Relaxed structures from a DFT study of an O vacancy near the interface of amorphous ZrO2 on amorphous Al2O3

They can include metastable forms and reference structures, such as a clean host or a free molecule. Learned potentials proposed many of the starting structures, and made any amorphous part.

A periodic cell (Al52O157Zr40, charge -2), relaxed in r2SCAN:
249
Lattice="11 0 0 0 11 0 0 0 23.5601" pbc="T T T"
O 0.727 4.494 0.102
Al 3.275 7.132 0.1
Zr 0.049 6.571 0.152
Zr 4.641 2.206 0.419
O 6.916 7.21 0.397
Zr 1.126 9.469 0.398
O 9.63 3.061 0.492
O 3.729 5.412 0.549
O 2.338 0.159 0.556
Zr 8.165 1.734 0.82
O 10.188 8.375 0.965
Zr 4.519 9.944 1.067
O 1.722 7.539 1.249
Zr 8.049 8.677 1.207
O 4.376 7.761 1.434
O 8.582 10.892 1.446
O 7.414 4.99 1.498
O 0.878 1.933 1.641
O 6.317 9.774 1.791
Zr 5.378 5.83 1.881
O 4.416 1.036 1.995
O 5.005 3.665 1.959
O 10.377 5.838 2.09
Zr 0.031 3.802 2.156
O 0.782 9.846 2.366
O 7.028 1.69 2.59
Zr 2.091 0.581 2.742
O 3.336 9.853 2.726
Zr 10.497 8.039 3.018
O 1.595 4.188 3.249
Zr 8.42 5.487 3.183
O 8.559 9.086 3.246
O 6.681 6.787 3.33
Zr 2.899 7.915 3.269
O 3.899 6.144 3.384
Zr 7.421 10.807 3.395
O 9.503 3.614 3.496
Zr 5.225 2.434 3.562
O 1.2 7.043 3.962
O 3.31 1.64 4.066
O 6.965 4.034 4.183
O 9.045 0.75 4.283
O 1.026 0.719 4.487
O 9.396 6.965 4.464
O 6.095 9.611 4.509
O 4.443 3.93 4.694
Zr 2.702 4.98 4.662
Zr 7.48 7.983 4.921
Zr 8.379 2.603 4.978
O 10.958 9.01 4.978
O 6.485 1.541 5.146
O 3.442 8.385 5.175
Zr 10.416 10.844 5.532
O 7.457 6.107 5.836
O 8.551 9.603 5.756
Zr 2.431 1.396 5.927
O 1.98 3.38 5.928
Zr 5.895 4.755 5.965
Zr 10.969 7.165 5.992
O 4.239 0.426 6.219
O 1.629 5.928 6.182
Zr 4.795 9.451 6.158
O 10.073 2.099 6.255
O 10.185 5.202 6.311
O 4.176 5.9 6.494
O 7.673 3.538 6.672
O 6.502 8.391 6.725
O 1.35 10.974 6.888
O 4.874 3.248 7.156
Zr 5.849 1.46 7.324
Zr 0.673 4.167 7.266
O 1.125 8.119 7.425
O 7.861 0.875 7.573
Zr 8.467 5.342 7.585
Zr 7.835 9.778 7.622
O 9.979 10.508 7.615
Zr 2.892 6.909 7.675
O 9.39 7.335 7.744
O 6.414 5.278 8.041
O 3.759 8.77 7.992
O 5.827 10.457 7.975
Zr 9.712 1.694 8.243
O 9.913 3.848 8.471
Zr 0.77 9.847 8.454
O 1.434 5.556 8.576
O 3.772 1.001 8.787
Zr 5.043 4.194 8.986
O 6.104 2.38 9.223
O 4.051 6.059 9.426
O 0.096 0.789 9.546
O 8.41 9.366 9.545
Zr 4.281 10.102 9.533
O 3.109 3.657 9.638
O 8.532 5.64 9.645
Zr 2.149 1.75 9.755
Zr 9.459 7.482 9.926
O 2.17 10.379 9.899
O 8.981 2.17 10.12
O 0.063 8.724 10.069
O 5.777 8.523 10.157
O 2.299 7.438 10.337
Zr 2.11 5.345 10.47
Zr 9.574 4.097 10.628
O 0.784 3.754 10.679
O 5.765 10.986 10.72
Zr 5.619 1.932 11.144
O 5.547 4.075 11.064
O 10.625 6.093 11.122
Zr 4.457 7.301 11.073
Zr 7.247 9.646 11.199
O 3.688 1.688 11.441
Zr 10.164 0.875 11.47
O 3.695 9.141 11.503
O 8.425 7.895 11.623
Zr 1.565 8.982 11.581
O 1.258 1.458 11.793
O 8.177 0.387 11.946
O 8.204 4.464 12.157
O 3.234 5.915 12.212
O 6.148 6.593 12.217
O 10.142 2.746 12.297
Al 6.485 4.862 12.273
O 10.917 10.116 12.308
Al 0.852 3.196 12.387
Al 2.729 1.252 12.898
Al 10.767 6.301 12.89
O 6.45 2.142 12.982
Al 7.532 7.375 13.125
O 1.127 7.467 13.062
O 6.932 9.126 13.185
O 0.643 4.792 13.25
O 2.097 10.484 13.387
Al 8.089 1.363 13.53
O 2.206 2.918 13.554
O 9.087 6.332 13.696
O 4.225 0.658 13.826
Al 2.73 6.598 13.808
O 9.789 0.749 13.87
O 6.6 4.66 14.042
Al 8.382 4.567 14.12
Al 0.299 10.681 14.053
O 3.536 8.194 14.159
Al 5.599 1.535 14.439
Al 3.556 10.017 14.41
O 8.624 2.841 14.48
O 7.017 0.478 14.736
O 4.366 5.888 14.685
Al 1.511 4.069 14.851
O 6.764 7.324 14.916
Al 6.846 9.71 14.851
O 0.831 1.189 15.083
Al 10.198 2.117 15.101
Al 4.902 7.552 15.195
Al 5.396 4.645 15.308
O 1.939 5.808 15.258
O 5.174 9.503 15.439
O 10.805 9.635 15.395
O 5.202 2.861 15.546
O 10.822 3.808 15.51
O 8.22 9.17 15.825
O 3.014 10.742 15.941
O 8.41 5.206 15.968
Al 8.196 7.292 16.081
Al 2.17 1.296 16.223
O 2.373 3.159 16.174
O 9.976 7.067 16.374
O 9.603 1.202 16.503
Al 9.316 10.401 16.543
Al 10.214 5.16 16.607
Al 0.051 8.442 16.676
O 4.351 7.398 16.87
Al 2.208 6.209 16.994
O 5.853 4.881 17.064
Al 4.356 10.269 17.136
O 5.237 0.751 17.275
Al 5.473 2.415 17.3
O 1.624 7.893 17.315
O 7.222 2.814 17.547
Al 7.638 4.619 17.506
O 0.675 5.478 17.547
O 7.375 7.155 17.685
Al 8.482 1.616 17.766
O 10.34 9.675 17.815
O 8.015 10.931 17.831
O 2.435 1.499 17.933
Al 2.51 3.342 17.964
Al 5.64 7.634 18.016
O 9.543 4.303 18.082
O 3.169 5.16 18.055
O 5.583 9.367 18.206
O 3 10.039 18.374
O 4.363 3.134 18.548
Al 4.877 4.965 18.62
Al 2.156 8.624 18.849
Al 6.959 10.149 18.966
O 1.129 3.514 19.128
Al 0.115 5.029 19.231
O 7.609 5.074 19.248
O 9.14 1.993 19.328
Al 2.671 0.463 19.442
O 5.322 6.566 19.351
Al 10.683 10.33 19.439
Al 8.022 6.896 19.469
O 9.766 6.764 19.616
O 0.844 0.586 19.751
Al 8.796 3.779 19.768
O 7.694 8.756 19.763
O 0.689 8.935 19.794
O 1.146 6.196 20.146
O 3.057 7.889 20.141
O 6.704 0.384 20.268
O 2.728 1.972 20.448
Al 0.973 2.269 20.381
O 5.314 4.392 20.387
Al 3.956 3.183 20.574
Al 0.022 7.504 20.569
O 9.44 10.699 20.605
Al 8.278 1.208 20.736
O 10.224 4.216 20.729
O 3.735 10.602 20.743
O 7.822 2.974 21.036
Al 2.703 6.289 21.003
Al 5.697 6.019 21.155
O 7.28 6.857 21.196
O 2.977 4.501 21.334
Al 5.27 0.231 21.436
Al 3.959 8.838 21.38
Al 7.242 8.593 21.493
O 5.05 2.176 21.562
O 5.66 9.319 21.641
Al 6.373 3.377 21.842
O 4.322 6.915 21.91
O 0.433 2.392 22.078
O 0.045 8.033 22.242
Al 9.486 10.515 22.386
O 8.448 0.933 22.493
O 6.334 4.985 22.542
Al 10.336 3.846 22.554
O 1.951 6.346 22.64
O 8.375 9.185 22.675
O 9.391 5.495 22.941
O 3.127 8.904 23.026
Al 2.493 4.536 23.109
O 0.048 10.938 23.06
O 5.098 0.3 23.206
O 2.766 2.763 23.416
Al 7.686 5.707 23.428
Al 1.261 1.517 23.474
O 6.583 2.627 23.487

A periodic cell (Al52O157Zr40, charge -1, net moment 1 μB), relaxed in r2SCAN:
249
Lattice="11 0 0 0 11 0 0 0 23.5601" pbc="T T T"
O 0.708 4.498 0.148
Al 3.269 7.121 0.102
Zr 0.016 6.549 0.162
Zr 4.625 2.221 0.415
Zr 1.099 9.459 0.383
O 9.602 3.086 0.518
O 7.08 7.252 0.481
O 2.303 0.137 0.557
O 3.713 5.393 0.556
Zr 8.124 1.772 0.808
O 10.079 8.269 1.042
Zr 8.026 8.91 1.066
Zr 4.468 9.963 1.066
O 1.647 7.542 1.272
O 4.366 7.738 1.446
O 8.607 10.915 1.356
O 0.86 1.951 1.637
O 7.42 4.98 1.588
O 6.3 9.807 1.774
Zr 5.334 5.753 1.903
O 4.316 1.036 1.982
O 4.985 3.636 1.993
O 10.239 5.846 2.109
Zr 0.012 3.799 2.183
O 0.724 9.832 2.366
O 6.927 1.578 2.521
O 3.296 9.833 2.723
Zr 2.069 0.594 2.752
Zr 10.64 8.041 3.052
O 8.494 8.934 3.113
O 1.567 4.237 3.243
Zr 2.995 7.888 3.308
Zr 8.28 5.335 3.402
O 3.925 6.074 3.404
O 6.64 6.701 3.368
Zr 7.414 10.781 3.482
Zr 5.198 2.342 3.58
O 9.485 3.595 3.555
O 1.252 7.082 3.926
O 9.1 0.742 4.102
O 3.322 1.556 4.118
O 6.941 3.907 4.187
O 0.955 0.822 4.411
O 9.393 6.938 4.379
O 6.048 9.528 4.465
O 4.441 3.857 4.711
Zr 2.708 4.929 4.715
Zr 7.475 7.947 4.872
O 10.871 8.957 4.935
O 6.546 1.362 5.048
Zr 8.37 2.482 5.003
O 3.486 8.326 5.208
Zr 10.415 10.85 5.477
O 8.462 9.733 5.612
O 7.529 5.979 5.681
O 1.961 3.349 5.915
Zr 2.384 1.326 5.971
Zr 5.866 4.717 5.981
Zr 10.935 7.177 6.08
O 9.998 1.95 6.223
O 1.63 5.934 6.179
Zr 4.825 9.429 6.195
O 4.216 0.39 6.315
O 10.229 5.178 6.315
O 4.162 5.845 6.487
O 1.333 10.727 6.576
O 7.712 3.496 6.667
O 6.563 8.318 6.68
O 4.932 3.217 7.175
Zr 0.727 4.165 7.316
O 1.138 8.136 7.421
Zr 5.789 1.397 7.531
Zr 8.501 5.277 7.542
O 9.387 7.361 7.623
Zr 7.884 9.74 7.579
O 10 10.507 7.558
O 7.828 0.839 7.657
Zr 2.874 6.938 7.677
O 6.435 5.306 7.971
O 3.764 8.771 7.998
O 5.883 10.332 7.981
Zr 9.678 1.652 8.261
O 9.948 3.789 8.435
Zr 0.873 10.008 8.422
O 1.418 5.598 8.588
O 4.078 1.003 8.936
Zr 5.07 4.236 8.996
O 6.214 2.467 9.266
O 4.078 6.072 9.428
O 3.126 3.661 9.506
O 8.437 9.331 9.505
O 0.053 0.73 9.571
O 8.613 5.646 9.569
Zr 4.349 10.059 9.604
Zr 2.155 1.74 9.751
Zr 9.53 7.502 9.899
O 0.124 8.753 9.987
O 2.258 10.409 9.957
O 9.002 2.18 10.133
O 5.811 8.506 10.185
O 2.327 7.43 10.336
Zr 2.151 5.342 10.466
Zr 9.592 4.094 10.632
O 0.831 3.744 10.666
O 5.82 10.966 10.791
Zr 5.561 1.924 11.114
O 5.497 4.098 11.077
O 10.656 6.096 11.112
Zr 4.488 7.282 11.111
Zr 7.314 9.632 11.198
Zr 10.182 0.878 11.493
O 3.648 1.713 11.456
O 3.73 9.108 11.543
O 8.485 7.869 11.596
Zr 1.578 8.989 11.554
O 1.241 1.444 11.814
O 8.214 0.366 11.951
O 8.203 4.47 12.129
O 3.24 5.903 12.214
O 6.182 6.578 12.226
O 10.159 2.779 12.299
Al 6.481 4.837 12.283
O 10.925 10.095 12.304
Al 0.875 3.2 12.385
Al 2.716 1.248 12.914
O 6.45 2.139 12.936
Al 10.79 6.305 12.881
Al 7.575 7.357 13.111
O 1.144 7.474 13.053
O 0.676 4.804 13.244
O 6.997 9.107 13.176
O 2.102 10.48 13.402
Al 8.094 1.361 13.517
O 2.212 2.918 13.567
O 9.106 6.318 13.687
O 4.235 0.652 13.803
Al 2.723 6.606 13.806
O 9.807 0.759 13.862
O 6.606 4.632 14.049
Al 8.392 4.566 14.128
Al 0.31 10.675 14.051
O 3.544 8.191 14.167
Al 5.605 1.542 14.396
Al 3.572 10.019 14.414
O 8.629 2.837 14.468
O 7.012 0.478 14.715
O 4.375 5.871 14.671
Al 6.854 9.703 14.838
Al 1.518 4.09 14.852
O 6.771 7.324 14.911
O 0.843 1.194 15.086
Al 10.212 2.127 15.089
Al 4.906 7.536 15.188
Al 5.39 4.622 15.308
O 1.946 5.829 15.266
O 5.183 9.504 15.44
O 10.804 9.643 15.397
O 10.823 3.826 15.505
O 5.204 2.825 15.561
O 8.219 9.181 15.835
O 3.055 10.791 15.945
O 8.415 5.213 15.966
Al 8.191 7.308 16.082
Al 2.176 1.327 16.225
O 2.378 3.186 16.181
O 9.969 7.08 16.383
O 9.621 1.22 16.497
Al 9.319 10.419 16.538
Al 10.228 5.183 16.609
Al 0.049 8.453 16.68
O 4.314 7.367 16.859
Al 2.244 6.242 16.999
O 5.835 4.884 17.065
Al 4.345 10.296 17.159
Al 5.482 2.412 17.326
O 1.617 7.914 17.338
O 5.269 0.741 17.433
O 7.229 2.843 17.535
Al 7.626 4.652 17.499
O 0.695 5.501 17.548
Al 8.493 1.652 17.746
O 7.347 7.152 17.673
O 10.338 9.69 17.815
O 8.012 10.971 17.81
O 2.45 1.53 17.938
Al 2.506 3.374 17.97
Al 5.607 7.623 18.003
O 9.556 4.359 18.103
O 3.169 5.171 18.084
O 5.542 9.348 18.195
O 2.975 10.059 18.386
O 4.378 3.154 18.588
Al 4.881 4.974 18.637
Al 2.129 8.648 18.873
Al 6.898 10.214 18.902
O 1.129 3.535 19.138
Al 0.116 5.046 19.224
O 7.588 5.106 19.242
O 9.118 2.045 19.318
Al 2.661 0.489 19.444
O 5.295 6.58 19.361
Al 7.999 6.938 19.449
Al 10.671 10.361 19.423
O 9.734 6.822 19.647
O 0.832 0.616 19.744
O 7.667 8.821 19.698
Al 8.784 3.825 19.768
O 0.668 8.97 19.832
O 1.113 6.222 20.172
O 3.034 7.907 20.165
O 6.674 0.406 20.266
Al 0.961 2.292 20.385
O 5.313 4.423 20.447
O 2.716 1.986 20.468
Al 3.946 3.197 20.577
Al 10.997 7.536 20.598
O 9.424 10.77 20.57
Al 8.235 1.265 20.703
O 10.217 4.231 20.742
O 3.716 10.616 20.763
O 7.787 3.025 21.025
Al 2.68 6.298 21.009
Al 5.696 6.069 21.177
O 7.254 6.932 21.168
O 2.956 4.512 21.341
Al 5.249 0.262 21.44
Al 7.233 8.668 21.407
Al 3.943 8.858 21.392
O 5.035 2.202 21.586
O 5.645 9.343 21.673
Al 6.345 3.448 21.839
O 4.304 6.936 21.94
O 0.418 2.406 22.091
O 0.04 8.054 22.295
Al 9.491 10.62 22.329
O 8.436 1.012 22.469
Al 10.315 3.844 22.559
O 6.351 5.056 22.59
O 8.377 9.279 22.589
O 1.933 6.342 22.66
O 9.384 5.489 22.946
Al 2.467 4.532 23.111
O 3.105 8.906 23.055
O 0.042 10.95 23.053
O 5.087 0.319 23.222
O 2.748 2.76 23.42
Al 1.25 1.52 23.473
O 6.561 2.689 23.488
Al 7.712 5.7 23.517

A periodic cell (Al52O157Zr40, charge +1, net moment 1 μB), relaxed in r2SCAN:
249
Lattice="11 0 0 0 11 0 0 0 23.5601" pbc="T T T"
O 0.742 4.506 0.143
Zr 0.032 6.529 0.205
Zr 1.156 9.47 0.273
Zr 4.635 2.218 0.406
O 2.344 0.15 0.474
O 9.623 3.079 0.525
O 3.856 5.351 0.502
O 6.959 7.192 0.515
Zr 8.126 1.785 0.782
O 9.857 8.11 1.031
Zr 7.934 8.868 1.038
Zr 4.449 9.987 1.036
O 8.537 10.909 1.387
O 1.372 7.653 1.453
O 4.329 7.706 1.451
O 0.877 1.931 1.613
O 7.459 4.953 1.574
O 6.241 9.775 1.803
Zr 5.408 5.73 1.92
O 4.341 1.002 1.973
O 5.02 3.62 2.025
O 10.228 5.712 2.1
Zr 0.019 3.771 2.199
O 0.575 9.984 2.212
O 6.965 1.609 2.551
O 3.174 9.791 2.632
Zr 2.031 0.578 2.7
Zr 10.654 8.227 2.928
O 8.497 8.984 3.107
Zr 2.972 7.836 3.237
O 1.576 4.186 3.302
Zr 8.365 5.345 3.354
O 3.915 6.03 3.397
O 6.693 6.681 3.368
Zr 7.448 10.791 3.414
Zr 5.227 2.321 3.573
O 9.534 3.576 3.623
O 1.182 7.103 3.947
O 3.283 1.608 4.037
O 7.014 3.945 4.219
O 9.063 0.716 4.291
O 9.453 6.993 4.321
O 1.021 0.695 4.471
O 6.131 9.598 4.488
Zr 2.794 4.838 4.715
O 4.506 3.81 4.753
O 10.995 9.096 4.843
Zr 7.52 7.954 4.879
O 6.514 1.477 5.137
Zr 8.375 2.532 5.082
O 3.479 8.356 5.095
Zr 10.418 10.858 5.585
O 7.557 6.025 5.745
Zr 0.116 7.188 5.766
O 8.593 9.535 5.751
Zr 2.466 1.32 5.882
O 1.994 3.29 6.05
Zr 5.914 4.732 6.009
O 1.662 5.862 6.12
Zr 4.827 9.388 6.15
O 4.264 0.369 6.198
O 10.127 2.071 6.329
O 10.194 5.441 6.459
O 4.173 5.846 6.466
O 7.758 3.537 6.738
O 6.489 8.28 6.652
O 1.335 10.994 6.89
O 4.95 3.203 7.18
Zr 0.618 4.211 7.252
Zr 5.825 1.359 7.409
O 1.055 8.08 7.364
O 7.838 0.79 7.557
O 9.975 10.467 7.636
Zr 8.436 5.395 7.653
Zr 2.882 6.866 7.695
Zr 7.879 9.544 7.675
O 8.931 7.551 7.947
O 3.719 8.726 7.943
O 6.392 5.294 8.018
O 5.846 10.326 7.969
Zr 9.553 1.64 8.28
O 9.953 3.81 8.475
O 1.456 5.502 8.549
Zr 0.766 9.827 8.474
O 3.812 0.963 8.767
Zr 5.054 4.147 9.017
O 6.124 2.331 9.259
O 4.061 6.019 9.413
O 0.102 0.849 9.508
Zr 4.285 10.039 9.527
O 3.124 3.618 9.613
O 8.55 5.619 9.681
O 8.453 9.55 9.668
Zr 2.207 1.722 9.842
O 2.176 10.383 9.892
Zr 9.402 7.526 10.01
O 8.937 2.175 10.138
O 5.799 8.502 10.134
O 0.06 8.721 10.06
O 2.29 7.42 10.253
Zr 2.116 5.348 10.485
O 0.814 3.744 10.685
Zr 9.589 4.095 10.667
O 5.713 10.968 10.726
O 5.556 4.049 11.077
O 10.62 6.098 11.135
Zr 4.498 7.266 11.064
Zr 5.645 1.904 11.193
Zr 7.221 9.691 11.252
O 3.679 1.674 11.437
Zr 10.15 0.862 11.484
O 3.693 9.089 11.47
Zr 1.566 8.953 11.594
O 8.375 7.915 11.66
O 1.267 1.443 11.803
O 8.136 0.437 11.979
O 8.215 4.457 12.179
O 3.224 5.926 12.192
O 6.144 6.567 12.227
O 10.161 2.736 12.289
Al 6.491 4.831 12.307
O 10.931 10.117 12.298
Al 0.868 3.194 12.401
Al 2.732 1.247 12.929
Al 10.761 6.3 12.909
O 6.449 2.18 13.019
O 1.134 7.467 13.042
Al 7.499 7.379 13.164
O 6.899 9.137 13.219
O 0.65 4.795 13.252
O 2.11 10.476 13.399
Al 8.094 1.385 13.572
O 2.228 2.93 13.555
O 9.079 6.346 13.708
O 4.251 0.654 13.804
Al 2.746 6.599 13.815
O 9.802 0.757 13.86
O 6.599 4.647 14.076
Al 0.312 10.689 14.06
Al 8.386 4.583 14.166
O 3.547 8.2 14.155
Al 3.573 10.024 14.433
Al 5.596 1.548 14.456
O 8.649 2.855 14.494
O 4.363 5.872 14.663
O 7.012 0.498 14.769
Al 1.519 4.099 14.862
O 6.752 7.32 14.93
Al 6.835 9.728 14.885
O 0.855 1.213 15.063
Al 10.225 2.14 15.104
Al 4.894 7.541 15.195
Al 5.377 4.627 15.33
O 1.938 5.842 15.266
O 10.811 9.651 15.398
O 10.835 3.836 15.528
O 5.163 9.511 15.473
O 5.19 2.829 15.605
O 8.22 9.179 15.835
O 8.419 5.224 15.982
O 3.057 10.818 15.952
Al 8.204 7.303 16.078
Al 2.17 1.345 16.231
O 2.38 3.198 16.181
O 9.98 7.085 16.382
O 9.645 1.223 16.503
Al 9.32 10.422 16.542
Al 10.237 5.196 16.629
Al 0.053 8.459 16.682
O 4.302 7.351 16.859
Al 2.25 6.26 17.004
O 5.834 4.899 17.077
Al 4.334 10.302 17.177
O 1.622 7.931 17.342
Al 5.489 2.408 17.365
O 5.286 0.731 17.481
Al 7.623 4.679 17.522
O 7.234 2.859 17.564
O 0.698 5.531 17.576
Al 8.511 1.669 17.745
O 7.359 7.142 17.669
O 10.339 9.69 17.818
O 8.013 10.99 17.792
O 2.432 1.545 17.943
Al 2.495 3.389 17.972
Al 5.613 7.612 17.989
O 9.553 4.378 18.118
O 3.16 5.18 18.093
O 5.525 9.334 18.197
O 2.965 10.074 18.398
O 4.36 3.155 18.592
Al 4.866 4.975 18.633
Al 2.121 8.66 18.879
Al 6.874 10.242 18.864
O 1.123 3.558 19.144
Al 0.11 5.071 19.248
O 9.149 2.04 19.319
O 7.597 5.125 19.275
Al 2.644 0.509 19.445
O 5.304 6.577 19.351
Al 8.027 6.963 19.437
Al 10.666 10.366 19.421
O 0.819 0.625 19.747
O 9.757 6.842 19.662
O 7.672 8.849 19.654
Al 8.787 3.822 19.771
O 0.671 8.982 19.855
O 3.028 7.907 20.171
O 6.677 0.415 20.256
O 1.096 6.219 20.259
Al 0.938 2.306 20.374
O 5.307 4.413 20.432
O 2.696 1.999 20.481
Al 3.93 3.207 20.578
Al 0.001 7.559 20.636
O 9.417 10.753 20.576
Al 8.247 1.256 20.691
O 10.213 4.23 20.752
O 3.713 10.639 20.763
O 7.785 3 21.009
Al 2.683 6.305 21.024
Al 5.769 6.054 21.112
O 7.288 6.974 21.159
Al 3.962 8.895 21.338
Al 5.258 0.283 21.425
O 2.956 4.533 21.358
Al 7.237 8.71 21.354
O 5.022 2.209 21.595
O 5.651 9.365 21.65
Al 6.347 3.441 21.813
O 4.383 6.933 21.886
O 0.417 2.413 22.09
O 0.098 8.087 22.347
Al 9.485 10.608 22.329
O 8.441 1.008 22.471
O 6.417 5.051 22.526
Al 10.329 3.852 22.559
O 8.344 9.283 22.598
O 2.029 6.398 22.758
O 9.404 5.503 22.95
O 3.167 8.877 23.042
O 0.044 10.943 23.034
Al 2.505 4.543 23.127
O 5.126 0.326 23.215
Al 1.272 1.536 23.438
O 2.763 2.772 23.433
O 6.561 2.706 23.488
Al 7.726 5.7 23.497
Al 3.546 7.071 23.511

A periodic cell (Al52O157Zr40, charge +1, net moment 1 μB), relaxed in r2SCAN:
249
Lattice="11 0 0 0 11 0 0 0 23.5601" pbc="T T T"
Al 3.298 7.109 0.074
O 0.715 4.494 0.165
Zr 0.024 6.541 0.167
Zr 1.117 9.445 0.338
Zr 4.625 2.208 0.39
O 2.313 0.138 0.544
O 9.609 3.083 0.522
O 7.076 7.244 0.511
O 3.724 5.384 0.558
Zr 8.136 1.773 0.804
O 10.081 8.259 1.043
Zr 4.501 9.955 1.045
Zr 8.037 8.904 1.056
O 1.649 7.542 1.293
O 4.378 7.728 1.432
O 8.607 10.923 1.433
O 7.438 4.977 1.576
O 0.858 1.933 1.651
O 6.321 9.798 1.777
Zr 5.353 5.76 1.877
O 4.38 1.02 1.969
O 5.01 3.638 1.991
O 10.229 5.83 2.119
Zr 0.019 3.793 2.18
O 0.736 9.829 2.35
O 6.994 1.6 2.592
Zr 2.078 0.557 2.707
O 3.315 9.827 2.695
Zr 10.649 8.092 3.045
O 8.52 8.931 3.119
Zr 2.969 7.88 3.249
O 1.545 4.206 3.312
Zr 8.312 5.341 3.36
O 3.909 6.071 3.391
O 6.655 6.684 3.38
Zr 5.229 2.36 3.548
Zr 7.469 10.771 3.465
O 9.494 3.588 3.561
O 1.222 7.096 3.94
O 3.299 1.608 4.029
O 9.117 0.749 4.226
O 6.969 3.926 4.208
O 9.406 6.963 4.396
O 1.043 0.673 4.474
O 6.087 9.547 4.459
O 4.447 3.851 4.712
Zr 2.733 4.94 4.708
Zr 7.483 7.937 4.873
Zr 8.377 2.523 5.033
O 10.918 9.009 4.972
O 6.53 1.438 5.139
O 3.464 8.348 5.153
O 8.49 9.681 5.649
Zr 10.433 10.868 5.551
O 7.517 5.992 5.729
Zr 2.472 1.353 5.869
O 2.006 3.326 6.023
Zr 5.855 4.731 5.984
Zr 10.912 7.177 6.034
Zr 4.817 9.4 6.143
O 4.249 0.379 6.194
O 1.581 5.912 6.169
O 10.095 2.039 6.301
O 10.17 5.189 6.295
O 4.133 5.857 6.456
O 7.713 3.479 6.717
O 6.534 8.304 6.677
O 1.329 0.052 6.907
O 4.898 3.22 7.164
Zr 0.648 4.201 7.255
Zr 5.805 1.406 7.386
O 1.123 8.143 7.408
O 7.824 0.822 7.603
Zr 8.457 5.299 7.566
O 9.374 7.355 7.65
Zr 7.841 9.701 7.585
O 9.957 10.478 7.607
Zr 2.865 6.907 7.688
O 5.839 10.371 7.94
O 6.396 5.283 7.989
O 3.764 8.738 7.965
Zr 9.578 1.653 8.266
O 9.959 3.793 8.464
Zr 0.769 9.871 8.475
O 1.411 5.55 8.567
O 3.829 0.987 8.768
Zr 5.051 4.178 9.008
O 6.126 2.37 9.234
O 4.051 6.036 9.416
O 0.103 0.854 9.503
O 8.401 9.332 9.515
Zr 4.296 10.056 9.532
O 3.11 3.632 9.583
O 8.563 5.635 9.593
Zr 2.217 1.737 9.834
Zr 9.462 7.478 9.93
O 2.186 10.407 9.886
O 8.941 2.174 10.13
O 5.783 8.509 10.142
O 0.059 8.742 10.053
O 2.293 7.437 10.279
Zr 2.109 5.359 10.478
Zr 9.585 4.092 10.646
O 0.819 3.737 10.666
O 5.779 10.973 10.685
O 5.537 4.053 11.069
O 10.635 6.086 11.11
Zr 4.481 7.282 11.073
Zr 5.653 1.906 11.16
Zr 7.26 9.64 11.196
O 3.692 1.664 11.424
Zr 10.175 0.877 11.484
O 3.696 9.122 11.47
O 8.441 7.881 11.608
Zr 1.571 8.968 11.597
O 1.282 1.452 11.793
O 8.182 0.382 11.937
O 8.207 4.46 12.131
O 3.229 5.921 12.189
O 6.161 6.576 12.2
O 10.168 2.754 12.275
Al 6.486 4.839 12.285
O 10.942 10.126 12.292
Al 0.879 3.202 12.39
Al 2.745 1.248 12.923
Al 10.772 6.298 12.89
O 6.469 2.15 12.983
O 1.134 7.47 13.032
Al 7.54 7.363 13.125
O 0.672 4.801 13.233
O 6.946 9.119 13.166
O 2.116 10.481 13.391
Al 8.105 1.361 13.54
O 2.232 2.924 13.55
O 9.094 6.321 13.679
O 4.258 0.653 13.798
O 9.819 0.765 13.839
Al 2.753 6.593 13.811
O 6.608 4.649 14.049
O 3.551 8.196 14.137
Al 0.322 10.69 14.061
Al 8.39 4.574 14.151
Al 5.615 1.537 14.442
Al 3.582 10.02 14.421
O 8.647 2.844 14.465
O 7.028 0.472 14.73
O 4.379 5.88 14.654
Al 6.851 9.699 14.845
Al 1.528 4.09 14.859
O 6.772 7.332 14.904
O 0.852 1.206 15.074
Al 10.221 2.135 15.098
Al 4.906 7.547 15.187
Al 5.392 4.633 15.313
O 1.952 5.83 15.258
O 5.178 9.502 15.437
O 10.812 9.644 15.387
O 10.832 3.833 15.503
O 5.204 2.841 15.566
O 8.225 9.177 15.826
O 3.052 10.794 15.94
O 8.419 5.217 15.967
Al 8.2 7.308 16.085
Al 2.179 1.33 16.233
O 2.386 3.186 16.179
O 9.979 7.08 16.374
O 9.621 1.217 16.491
Al 9.317 10.415 16.541
Al 10.235 5.189 16.614
Al 0.058 8.454 16.673
O 4.322 7.365 16.854
Al 2.251 6.245 17
O 5.84 4.892 17.068
Al 4.344 10.302 17.163
Al 5.486 2.424 17.332
O 1.625 7.917 17.332
O 5.272 0.751 17.39
O 7.234 2.848 17.533
Al 7.632 4.658 17.506
O 0.705 5.502 17.549
Al 8.494 1.651 17.745
O 7.354 7.15 17.673
O 10.346 9.688 17.807
O 8.018 10.967 17.811
O 2.454 1.534 17.942
Al 2.511 3.379 17.972
Al 5.613 7.626 18.003
O 9.559 4.368 18.106
O 3.178 5.174 18.084
O 5.547 9.354 18.192
O 2.977 10.063 18.386
O 4.382 3.156 18.597
Al 4.888 4.979 18.641
Al 2.134 8.648 18.87
Al 6.909 10.207 18.904
O 1.136 3.538 19.141
Al 0.121 5.046 19.225
O 9.111 2.048 19.32
O 7.591 5.104 19.253
Al 2.659 0.49 19.446
O 5.308 6.584 19.368
Al 10.678 10.363 19.413
Al 8.002 6.932 19.457
O 0.833 0.619 19.746
O 9.734 6.828 19.661
O 7.662 8.81 19.705
Al 8.788 3.824 19.774
O 0.676 8.974 19.834
O 1.112 6.221 20.18
O 3.039 7.9 20.161
O 6.68 0.405 20.266
Al 0.966 2.295 20.385
O 2.72 1.982 20.479
O 5.322 4.421 20.454
Al 3.951 3.196 20.573
Al 0.004 7.542 20.6
O 9.425 10.766 20.559
Al 8.239 1.265 20.709
O 10.224 4.23 20.744
O 3.722 10.612 20.76
Al 2.68 6.292 21.004
O 7.807 3.025 21.054
Al 5.7 6.067 21.178
O 7.265 6.924 21.197
O 2.961 4.51 21.345
Al 5.255 0.258 21.429
Al 7.235 8.664 21.411
Al 3.948 8.858 21.379
O 5.039 2.204 21.597
O 5.648 9.336 21.687
Al 6.35 3.45 21.843
O 4.306 6.933 21.944
O 0.417 2.405 22.095
O 0.069 8.066 22.307
Al 9.508 10.609 22.307
O 8.443 0.991 22.484
Al 10.317 3.841 22.553
O 6.34 5.054 22.607
O 8.386 9.275 22.596
O 1.938 6.336 22.668
O 9.396 5.495 22.949
O 3.106 8.9 23.049
Al 2.472 4.527 23.11
O 0.043 10.946 23.061
O 5.099 0.315 23.21
O 2.742 2.757 23.434
Al 1.248 1.521 23.47
O 6.567 2.683 23.504
Al 7.719 5.708 23.494
